Relaxed surfaces of Sc5ZrN6 (C2/m)

Miller indices refer to the conventional cell with roughly a = 5.6 Å, b = 9.6 Å, c = 5.6 Å, beta = 109.5°. A slab's termination, or an adsorbate's site, needn't be the most stable one. Unless it was free, the lattice is the bulk crystal's, which may come from another functional.

A (10-1) slab (30 N, 25 Sc and 5 Zr atoms), relaxed in r2SCAN:
60
Lattice="6.3783 0 0 0 9.5674 0 0 0 24.0476" pbc="T T F"
N 3.186 0 7.541
N 3.202 3.203 7.543
N 6.364 3.207 7.539
N 3.202 6.364 7.543
N 6.364 6.36 7.539
N 0.002 0 7.565
Sc 1.606 1.593 7.577
Sc 4.772 1.584 7.581
Sc 1.594 4.784 7.603
Zr 4.787 4.784 7.608
Sc 1.606 7.975 7.577
Sc 4.772 7.984 7.581
N 1.59 1.591 9.744
N 4.789 1.587 9.749
N 4.784 4.784 9.715
N 1.59 7.977 9.744
N 4.789 7.981 9.749
Sc 3.19 0 9.779
Zr 6.377 0 9.78
Sc 0.007 3.18 9.782
Sc 3.184 3.169 9.785
N 1.596 4.784 9.763
Sc 0.007 6.387 9.782
Sc 3.184 6.399 9.785
N 0.002 0 12.017
N 3.189 0 12.03
Sc 1.595 1.588 12.024
Sc 4.784 1.605 12.024
N 0.003 3.2 12.024
N 3.188 3.2 12.024
Zr 1.595 4.784 12.024
Sc 4.784 4.784 12.024
N 0.003 6.368 12.024
N 3.188 6.368 12.024
Sc 1.595 7.979 12.024
Sc 4.784 7.963 12.024
Sc 0 0 14.269
Zr 3.192 0 14.268
N 1.601 1.591 14.304
N 4.779 1.587 14.299
Sc 0.007 3.169 14.263
Sc 3.184 3.18 14.266
N 1.595 4.784 14.284
N 4.785 4.784 14.333
Sc 0.007 6.399 14.263
Sc 3.184 6.387 14.266
N 1.601 7.977 14.304
N 4.779 7.981 14.299
Sc 1.597 4.784 16.444
Zr 4.782 4.784 16.439
N 0.004 0 16.507
N 3.188 0 16.483
Sc 1.584 1.593 16.47
Sc 4.797 1.584 16.467
N 3.205 3.207 16.508
N 6.367 3.203 16.505
N 3.205 6.36 16.508
N 6.367 6.364 16.505
Sc 1.584 7.975 16.47
Sc 4.797 7.984 16.467
